Relaxed structures from a DFT study of interstitial H near the interface of Al2O3 on GaN(0001)

They can include metastable forms and reference structures, such as a clean host or a free molecule. Learned potentials proposed many of the starting structures, and made any amorphous part.

A periodic cell (Al104Ga150H9N150O158, charge +1), relaxed in HSE06:
571
Lattice="11.037 11.47 0 -11.92 11.47 0 -0.3313 -0.3754 23.6772" pbc="T T T"
N -3.657 5.474 0.015
N 0.807 10.114 0.01
N -4.055 16.972 0.042
N 0.353 21.557 0.037
N 2.533 4 0.062
N -0.512 4.749 0.066
N -4.557 8.555 0.131
N -3.176 13.939 0.115
N 8.292 13.92 0.112
N 2.078 15.473 0.079
N -0.966 16.259 0.124
N 0.343 1.675 0.188
N 4.759 6.261 0.175
N 1.718 7.037 0.208
N 6.964 8.555 0.153
N -7.586 9.364 0.182
N 3.903 9.361 0.182
N -5.383 11.644 0.238
N 6.093 11.64 0.233
N -0.108 13.16 0.194
N 4.298 17.735 0.163
N -2.332 10.923 0.253
N 9.156 10.89 0.277
N 1.239 18.532 0.254
N -1.873 19.305 0.288
N -1.441 7.825 0.409
Ga -1.932 5.867 0.711
Ga 0.46 8.381 0.736
Ga -8.94 10.63 0.741
Ga 2.562 10.639 0.738
Ga 4.711 12.949 0.669
Ga -6.761 12.959 0.675
Ga -9.757 13.663 0.694
Ga 1.714 13.666 0.702
Ga -4.564 15.217 0.675
Ga 6.889 15.182 0.668
Ga -7.606 15.936 0.748
Ga 3.86 15.937 0.747
Ga -0.998 2.981 0.755
Ga 1.226 5.225 0.773
Ga -4.94 6.745 0.763
Ga 3.505 7.568 0.819
Ga -2.893 9.178 0.813
Ga -5.841 9.839 0.828
Ga 5.669 9.826 0.824
Ga -0.517 11.345 0.788
Ga 7.855 12.192 0.849
Ga -1.444 14.487 0.774
Ga 0.78 16.714 0.802
Ga -2.341 17.478 0.801
Ga -5.356 18.221 0.774
Ga 3.032 19.043 0.817
Ga -0.1 19.827 0.833
Ga -0.953 22.8 0.797
Ga 8.687 9.084 0.88
Ga -3.63 12.227 0.85
Ga -1.425 7.788 2.592
N 2.112 2.204 2.667
N -0.976 2.97 2.71
N 4.305 4.491 2.711
N 1.221 5.264 2.722
N -1.88 5.958 2.681
N -4.947 6.788 2.724
N 6.531 6.788 2.733
N 0.391 8.335 2.694
N -8.937 10.624 2.707
N 2.535 10.62 2.704
N -0.53 11.367 2.732
N -6.734 12.913 2.666
N 4.739 12.91 2.661
N 1.667 13.67 2.673
N -1.418 14.442 2.725
N -4.524 15.2 2.677
N 6.948 15.197 2.67
N 3.862 15.961 2.711
N 0.785 16.733 2.744
N -0.967 22.843 2.738
N 3.433 7.561 2.754
N -2.779 9.109 2.755
N 8.723 9.092 2.804
N -5.829 9.853 2.764
N 5.645 9.854 2.76
N -3.63 12.159 2.778
N 7.844 12.16 2.775
N -2.307 17.486 2.752
N 2.996 19.034 2.754
N -0.087 19.801 2.768
Ga -8.488 12.408 3.342
Ga 2.988 12.406 3.342
Ga -6.28 14.687 3.333
Ga 5.191 14.683 3.33
Ga 0.355 1.694 3.354
Ga 2.549 3.975 3.354
Ga -0.529 4.739 3.381
Ga -3.651 5.494 3.356
Ga 4.766 6.271 3.357
Ga 1.675 7.033 3.388
Ga -4.529 8.562 3.409
Ga 6.957 8.569 3.403
Ga -7.614 9.358 3.375
Ga 3.868 9.357 3.371
Ga 0.791 10.114 3.397
Ga -2.297 10.888 3.404
Ga 9.179 10.882 3.397
Ga -5.413 11.657 3.371
Ga 6.064 11.654 3.365
Ga -0.09 13.168 3.36
Ga -3.194 13.958 3.374
Ga 8.283 13.952 3.363
Ga 2.104 15.447 3.361
Ga -0.979 16.221 3.39
Ga -4.078 16.97 3.362
Ga 4.315 17.742 3.358
Ga 1.229 18.514 3.395
Ga -1.862 19.274 3.39
Ga 0.354 21.582 3.401
H -1.399 7.861 4.57
N 0.348 1.693 5.311
N 2.535 3.987 5.314
N -0.54 4.753 5.332
N -3.626 5.518 5.306
N 4.759 6.288 5.309
N 1.658 7.045 5.335
N -4.509 8.589 5.349
N 6.966 8.587 5.344
N -7.613 9.355 5.324
N 3.863 9.355 5.321
N 0.78 10.098 5.341
N -2.298 10.876 5.349
N 9.185 10.881 5.342
N -5.402 11.65 5.319
N 6.075 11.652 5.313
N -8.496 12.406 5.301
N 2.98 12.405 5.3
N -0.097 13.155 5.318
N -3.181 13.939 5.33
N 8.298 13.942 5.319
N -6.278 14.694 5.294
N 5.199 14.694 5.29
N 2.097 15.451 5.319
N -0.978 16.216 5.342
N -4.071 16.985 5.313
N 4.321 17.76 5.31
N 1.224 18.51 5.342
N -1.857 19.276 5.339
N 0.343 21.574 5.343
N -1.417 7.816 5.574
Ga 4.314 4.498 5.926
Ga 6.532 6.795 5.95
Ga 4.743 12.916 5.947
Ga 6.959 15.201 5.95
Ga 3.871 15.968 5.928
Ga -0.088 -0.087 5.989
Ga 2.104 2.201 5.972
Ga -0.97 2.956 5.974
Ga 1.224 5.26 5.992
Ga -1.882 5.971 6.014
Ga -4.95 6.794 5.959
Ga 3.438 7.564 5.951
Ga -2.779 9.135 6.043
Ga 8.746 9.09 5.973
Ga -5.853 9.872 5.966
Ga 5.635 9.869 5.956
Ga -8.936 10.629 5.975
Ga 2.548 10.633 5.974
Ga -0.53 11.384 6.003
Ga -3.637 12.158 5.971
Ga 7.847 12.15 5.957
Ga -6.735 12.918 5.951
Ga 1.66 13.67 5.976
Ga -1.411 14.431 5.983
Ga -4.516 15.209 5.955
Ga 0.782 16.729 5.99
Ga -2.309 17.493 5.968
Ga 2.989 19.035 5.955
Ga -0.097 19.789 5.988
Ga 0.403 8.338 6.053
N 2.096 2.201 7.931
N -0.961 2.955 7.932
N -4.067 3.742 7.897
N 4.313 4.512 7.869
N -1.875 6.013 7.945
N -4.937 6.814 7.9
N 6.541 6.815 7.892
N -8.052 7.572 7.902
N 3.425 7.573 7.899
N -5.849 9.882 7.913
N 5.631 9.881 7.9
N -8.947 10.627 7.922
N 2.528 10.63 7.921
N -11.994 11.374 7.942
N -3.631 12.138 7.923
N 7.854 12.143 7.907
N -6.746 12.921 7.896
N 4.731 12.921 7.892
N 1.652 13.668 7.935
N -1.402 14.419 7.942
N -4.509 15.21 7.904
N 3.869 15.98 7.87
N -2.313 17.49 7.917
N -0.095 19.782 7.94
N -3.155 20.561 7.921
N 1.214 5.263 7.959
N 0.357 8.315 7.981
N -2.725 9.099 7.968
N -0.519 11.371 7.957
N 0.774 16.729 7.959
Ga -2.742 2.454 8.537
Ga 2.572 3.979 8.54
Ga -6.713 6.297 8.493
Ga 4.771 6.301 8.488
Ga -4.514 8.615 8.542
Ga 6.979 8.618 8.513
Ga -7.62 9.362 8.544
Ga 3.864 9.367 8.536
Ga 6.073 11.673 8.545
Ga -3.185 13.925 8.543
Ga -6.288 14.704 8.508
Ga 5.19 14.703 8.504
Ga 2.127 15.447 8.544
Ga 0.346 1.669 8.62
Ga -0.57 4.742 8.594
Ga -3.644 5.523 8.576
Ga 1.687 7.05 8.597
Ga -1.415 7.787 8.607
Ga -10.69 10.083 8.612
Ga 0.794 10.092 8.638
Ga -2.287 10.89 8.607
Ga 9.194 10.88 8.573
Ga -5.415 11.674 8.569
Ga -8.498 12.4 8.58
Ga 2.98 12.403 8.585
Ga -0.093 13.14 8.637
Ga -1.017 16.218 8.58
Ga -4.078 17 8.559
Ga 1.234 18.525 8.576
Ga -1.855 19.258 8.584
N -6.697 6.316 10.415
N 4.785 6.326 10.41
N 6.992 8.673 10.443
N -6.292 14.725 10.435
N 5.189 14.725 10.428
N -2.736 2.462 10.472
N 2.603 3.98 10.499
N -3.666 5.532 10.531
N -4.497 8.666 10.467
N -7.629 9.371 10.483
N 3.854 9.384 10.474
N -2.264 10.89 10.548
N 9.221 10.89 10.519
N -5.447 11.724 10.521
N 6.054 11.723 10.486
N -8.524 12.393 10.533
N 2.956 12.398 10.54
N -3.181 13.927 10.478
N 2.155 15.446 10.504
N -4.108 17.007 10.521
N -1.851 19.225 10.538
N 0.339 1.639 10.611
N -0.599 4.745 10.561
N 1.705 7.027 10.573
N -1.41 7.754 10.551
N -10.678 10.02 10.576
N 0.803 10.021 10.593
N -0.097 13.105 10.635
N -1.047 16.215 10.553
N 1.255 18.499 10.558
Ga 1.227 5.214 11.013
Ga -4.529 15.192 11.048
Ga 0.78 16.687 11.003
Ga -1.004 2.93 11.147
Ga -4.089 3.716 11.056
Ga 4.38 4.564 11.07
Ga -4.97 6.866 11.082
Ga 6.515 6.88 11.074
Ga -7.99 7.582 11.088
Ga 3.499 7.598 11.082
Ga -2.709 9.109 11.107
Ga 8.777 9.116 11.089
Ga -5.856 9.923 11.075
Ga 5.635 9.932 11.052
Ga -1.448 14.4 11.146
Ga 3.932 16.023 11.071
Ga 2.117 2.213 11.175
Ga -8.942 10.611 11.208
Ga 2.541 10.617 11.217
Ga -3.648 12.149 11.181
Ga 7.843 12.147 11.164
Ga -6.794 13.003 11.184
Ga 4.714 12.985 11.154
Ga 1.681 13.686 11.212
Ga -1.944 6.02 11.282
Ga 0.34 8.235 11.261
Ga -11.987 11.276 11.291
Ga -0.509 11.27 11.317
Ga -2.387 17.494 11.27
Ga -0.103 19.708 11.251
H -3.621 12.115 12.72
H 7.887 12.114 12.704
O 1.097 5.015 12.84
O -4.889 7.371 12.845
O 6.598 7.417 12.833
O 0.653 16.512 12.835
O -7.593 7.487 12.888
O 3.912 7.546 12.878
O -2.404 8.95 12.931
O -6.157 9.975 12.888
O 5.341 10.039 12.865
O 4.39 13.354 12.938
O -4.608 14.836 12.869
O 6.875 14.834 12.877
O 4.311 16.22 12.921
O -7.127 16.278 12.912
O -2.827 20.456 12.92
O 1.838 2.429 13.01
O -7.201 13.477 12.955
O -1.073 3.005 13.087
O -2.437 6.129 13.142
O -0.245 10.691 13.108
O -8.915 10.834 13.091
O 2.555 10.834 13.101
O 1.399 13.947 13.052
O -1.53 14.481 13.08
O -2.884 17.622 13.131
O -0.678 22.21 13.095
O 0.222 7.835 13.157
O -0.207 19.34 13.163
Al -3.335 7.663 13.676
Al 5.154 14.75 13.744
Al -6.307 14.806 13.749
Al -3.76 19.166 13.659
Al 0.543 3.559 13.779
Al -6.183 8.361 13.81
Al 5.315 8.434 13.801
Al 0.059 15.074 13.788
Al -2.749 2.914 13.888
Al 4.071 6.109 13.895
Al 0.853 6.373 13.933
Al 4.175 10.952 13.927
Al -3.202 14.374 13.892
Al 3.582 17.521 13.921
Al 0.394 17.859 13.937
Al -7.322 10.86 13.96
Al -0.907 9.188 14.078
Al -1.334 20.704 14.066
Al 1.135 11.088 14.332
Al -10.339 11.164 14.308
Al -8.995 13.855 14.437
Al 2.366 13.862 14.556
O 2.464 6.199 14.719
O -3.252 12.799 14.749
O 6.989 8.645 14.848
O 8.22 12.816 14.76
O -0.734 16.712 14.821
O 1.981 17.67 14.766
O -0.267 5.259 14.852
Al -2.119 5.738 14.917
O -4.52 8.613 14.858
Al -2.585 17.221 14.91
O -7.231 9.395 14.986
O 4.285 9.47 14.963
O -6.377 11.937 14.987
O 5.103 11.965 15.027
O 3.663 15.041 15
O -7.767 15.07 14.996
O -6.39 6.838 15.058
O 5.087 6.902 15.069
O -1.861 7.619 15.115
O -2.269 19.109 15.101
O 0.443 0.8 15.206
O -2.513 4.036 15.181
O 0.693 9.557 15.234
O -2.042 10.236 15.214
O 9.469 10.286 15.226
O -8.848 12.214 15.198
O -0.009 12.218 15.195
O 2.612 12.208 15.224
O -5.242 14.445 15.213
O 6.207 14.462 15.231
O -2.944 15.502 15.178
O 0.28 21.118 15.229
O 1.425 3.14 15.311
Al -1.768 11.956 15.367
Al 9.729 12.018 15.381
O 0.88 14.606 15.368
Al -4.889 12.639 15.575
Al 6.593 12.66 15.596
O -3.93 5.961 15.705
O -4.396 17.422 15.658
Al -3.527 9.641 15.932
Al 7.992 9.656 15.933
Al -4.99 7.322 16.131
Al 6.522 7.349 16.12
Al -4.019 4.237 16.29
Al -4.457 15.699 16.287
Al 2.504 6.536 16.45
O -4.223 11.097 16.547
Al -7.414 12.316 16.485
Al 4.07 12.321 16.504
Al 1.964 17.952 16.517
Al 0.674 2.057 16.627
Al -0.085 5.192 16.642
Al 4.118 9.199 16.649
O 7.264 11.099 16.552
Al 0.173 13.421 16.64
Al -0.617 16.511 16.621
Al -7.424 9.149 16.675
Al -7.592 15.431 16.723
Al 3.905 15.426 16.726
O -1.125 1.588 16.801
O 0.785 6.71 16.77
O 2.675 8.232 16.829
O -1.593 12.894 16.839
O -8.916 8.213 16.855
Al 0.952 8.896 16.861
O 0.301 17.92 16.924
Al 0.539 20.607 16.886
O -1.697 5.844 17.001
Al -1.911 7.616 17.028
O -2.197 17.295 16.951
Al -2.288 19.08 17.018
O -3.54 8.298 17.102
O 7.992 8.292 17.075
O -5.773 12.906 17.186
O 5.724 12.921 17.214
O -8.104 13.837 17.291
O 3.376 13.834 17.287
O 3.199 5.225 17.395
O -6.171 8.04 17.355
O 5.364 8.089 17.356
O -0.754 8.884 17.442
O -6.011 15.989 17.361
O 5.477 15.989 17.376
O 2.793 16.681 17.415
O -1.139 20.374 17.432
O 0.159 3.697 17.51
O -7.504 10.755 17.451
O 4.001 10.772 17.477
O -0.488 15.005 17.512
O -2.971 3.847 17.78
O -3.419 15.291 17.771
Al -1.977 2.454 18.033
Al -2.347 13.936 18.013
Al -4.774 11.841 18.063
Al 6.695 11.816 18.069
O 1.077 12.856 18.117
O -10.429 12.92 18.154
O 1.52 9.787 18.447
O -9.923 9.882 18.472
Al -2.412 5.364 18.724
O 8.054 12.631 18.743
O -3.421 12.653 18.742
Al -2.86 16.832 18.691
O -1.806 7.201 19.041
Al -8.591 13.804 18.988
Al 2.825 13.778 18.961
O -2.219 18.69 18.989
Al -6.422 7.676 19.071
Al 5.073 7.69 19.058
Al -1.203 9.324 19.106
Al -1.639 20.789 19.108
O -5.571 10.795 19.237
Al 1.097 11.41 19.166
Al -10.386 11.476 19.207
Al -6.027 16.113 19.185
Al 5.432 16.106 19.2
Al -7.392 10.658 19.348
O 5.915 10.788 19.262
O -0.633 11.031 19.296
O 1.674 15.146 19.343
O -1.071 22.511 19.297
Al 0.344 3.466 19.355
O 2.177 3.69 19.391
Al 2.919 5.345 19.372
O 4.64 6.019 19.398
O 1.625 6.644 19.44
O -7.74 8.821 19.418
O 3.742 8.813 19.442
O -2.786 10.121 19.416
O 8.693 10.122 19.376
Al 4.098 10.651 19.368
Al -0.147 14.945 19.39
Al 2.476 16.786 19.369
O 4.195 17.482 19.429
O -0.93 2.227 19.464
O -0.79 4.946 19.546
O -1.365 13.672 19.504
O -1.219 16.433 19.451
O 1.232 18.121 19.464
Al 1.931 8.445 19.647
O -8.524 12.079 19.596
O 2.942 12.057 19.595
Al 1.493 19.927 19.642
O -3.958 5.206 19.716
Al -2.058 11.986 19.675
Al 9.425 11.983 19.681
O -7.083 14.74 19.677
O 4.344 14.742 19.672
O -4.388 16.681 19.702
Al -0.639 18.14 19.804
Al -0.236 6.683 19.871
O -4.991 8.096 19.943
O 6.491 8.098 19.949
Al -4.374 9.689 19.865
Al 7.122 9.681 19.872
O 0.085 8.516 20.11
O -0.331 19.981 20.07
O -10.342 11.201 21.136
O 1.136 11.17 21.116
O 0.552 3.592 21.295
O 3.041 5.165 21.307
O -7.503 10.623 21.319
O 3.971 10.621 21.328
O 6.276 13.566 21.348
O 0.085 15.096 21.313
O 2.589 16.597 21.3
O -2.596 12.113 21.408
O 8.879 12.111 21.408
O -5.179 13.561 21.359
O 2.032 8.633 21.468
O -9.448 8.661 21.463
O 2.944 13.747 21.544
O -8.495 13.756 21.548
Al 4.777 14.41 21.543
O -6.114 16.25 21.538
O 5.343 16.24 21.526
O -2.537 3.85 21.581
Al -3.9 5.119 21.634
O -0.71 6.335 21.616
O -4.254 9.757 21.638
O 7.248 9.756 21.64
Al -6.667 14.416 21.558
O -2.958 15.337 21.586
Al -4.318 16.607 21.648
O -1.137 17.795 21.551
O -6.668 7.64 21.735
Al 0.473 9.589 21.742
Al -8.752 11.929 21.674
Al 2.709 11.919 21.662
O -3.897 18.394 21.728
O -1.884 20.738 21.745
Al 2.25 3.643 21.836
Al -0.872 4.499 21.832
O -3.467 6.917 21.767
O 4.83 7.641 21.753
O -1.466 9.237 21.807
Al 0.034 21.071 21.763
Al -4.869 8.066 21.87
Al 6.632 8.069 21.893
Al -3.567 13.616 21.904
Al 7.888 13.602 21.904
Al 1.782 15.108 21.864
Al -1.315 16 21.916
Al 4.483 5.898 21.992
Al -7.826 9.008 22.002
Al 3.659 8.998 21.998
Al 4.018 17.363 21.974
Al -2.723 10.485 22.105
Al 8.77 10.48 22.134
Al -2.288 19 22.14
Al -1.871 7.521 22.213
H -0.005 1.28 22.846
H 1.422 6.669 22.868
H -5.679 11.238 22.896
H 5.797 11.233 22.892
H -0.464 12.77 22.853
H 0.901 18.182 22.913
N 2.645 11.985 23.646
N 4.801 14.329 23.649
N -8.824 11.982 23.65
N -6.655 14.337 23.657
